Relaxed surfaces of GaY4Se3 (Cmcm)

Miller indices refer to the conventional cell with roughly a = 4.1 Å, b = 46.5 Å, c = 4.1 Å. A slab's termination, or an adsorbate's site, needn't be the most stable one. Unless it was free, the lattice is the bulk crystal's, which may come from another functional.

A (010) slab (2 Ga, 6 Se and 8 Y atoms), relaxed in r2SCAN:
16
Lattice="4.0326 0 0 0 4.1673 0 0 0 35.2202" pbc="T T F"
Se 3.024 0 7.382
Y 1.008 2.084 7.905
Y 3.024 0 10.335
Se 1.008 2.084 10.714
Se 3.024 0 13.269
Y 1.008 2.084 13.688
Y 3.024 0 16.139
Ga 1.008 2.084 16.738
Ga 3.024 2.084 18.482
Y 1.008 0 19.081
Y 3.024 2.084 21.532
Se 1.008 0 21.952
Se 3.024 2.084 24.507
Y 1.008 0 24.885
Y 3.024 2.084 27.315
Se 1.008 0 27.838
